Relaxed surfaces of Au2Ge (Cmmm)

Miller indices refer to the conventional cell with roughly a = 4.3 Å, b = 13.9 Å, c = 4.3 Å. A slab's termination, or an adsorbate's site, needn't be the most stable one. Unless it was free, the lattice is the bulk crystal's, which may come from another functional.

A (110) slab (16 Au and 8 Ge atoms), relaxed in r2SCAN with the first 10 atoms held:
24
Lattice="4.4235 0 0 0 7.2628 0 0 0 29.4122" pbc="T T F"
Au 0 4.273 11.885
Ge 2.212 5.43 12.25
Ge 2.212 0.516 12.992
Au 0 1.673 13.357
Au 2.212 3.588 13.961
Au 2.212 1.042 15.451
Au 0 2.956 16.055
Ge 2.212 4.114 16.421
Ge 2.212 6.462 17.162
Au 0 0.357 17.527
Ge 2.212 6.959 7.528
Au 0 6.102 8.481
Ge 2.212 2.057 8.609
Au 0 3.174 8.678
Au 2.212 4.606 9.616
Au 2.212 7.225 10.195
Au 2.212 2.415 11.332
Au 2.212 2.215 18.08
Au 2.212 4.667 19.217
Au 2.212 0.023 19.796
Au 0 1.456 20.734
Ge 2.212 2.572 20.803
Au 0 5.79 20.931
Ge 2.212 4.933 21.884

A (010) slab (8 Au and 4 Ge atoms), relaxed in r2SCAN:
12
Lattice="4.3732 0 0 0 4.4235 0 0 0 25.6095" pbc="T T F"
Ge 0 2.212 6.965
Au 0 0 8.322
Au 2.187 2.212 8.32
Au 2.187 0 10.322
Au 0 2.212 10.276
Ge 2.187 2.212 11.574
Ge 2.187 2.212 14.036
Au 2.187 0 15.287
Au 0 2.212 15.333
Au 0 0 17.287
Au 2.187 2.212 17.29
Ge 0 2.212 18.645

A (010) slab (4 Au and 2 Ge atoms), relaxed in RPBE:
6
Lattice="4.5215 0 0 0 4.5524 0 0 0 18.6665" pbc="T T F"
Ge 0 2.276 7.112
Au 0 0 8.37
Au 2.261 2.276 8.375
Au 2.261 0 10.297
Au 0 2.276 10.292
Ge 2.261 2.276 11.555

A (010) slab with N added as an adsorbate (8 Au, 4 Ge and 1 N atoms), relaxed in RPBE with the first 6 atoms held:
13
Lattice="4.5215 4.5524 0 -4.5215 4.5524 0 0 0 18.6665" pbc="T T F"
Ge 0 2.276 5.862
Ge 0 6.829 5.862
Au 0 0 7.12
Au -2.261 2.276 7.125
Au 2.261 2.276 7.125
Au 0 4.552 7.12
Au 0 6.817 8.816
Au 0 2.274 8.91
Au -2.386 3.62 9.917
Au 2.386 3.62 9.917
Ge -2.741 5.886 11.049
Ge 2.741 5.886 11.049
N 0 1.704 11.159

A (010) slab (8 Au and 4 Ge atoms), relaxed in RPBE with the first 6 atoms held:
12
Lattice="4.5215 4.5524 0 -4.5215 4.5524 0 0 0 18.6665" pbc="T T F"
Ge 0 2.276 5.862
Ge 0 6.829 5.862
Au 0 0 7.12
Au -2.261 2.276 7.125
Au 2.261 2.276 7.125
Au 0 4.552 7.12
Au 0 2.209 8.931
Au 0 6.911 8.868
Au -2.38 2.885 10.608
Au 2.38 2.885 10.608
Ge -3.283 5.207 10.847
Ge 3.283 5.207 10.847
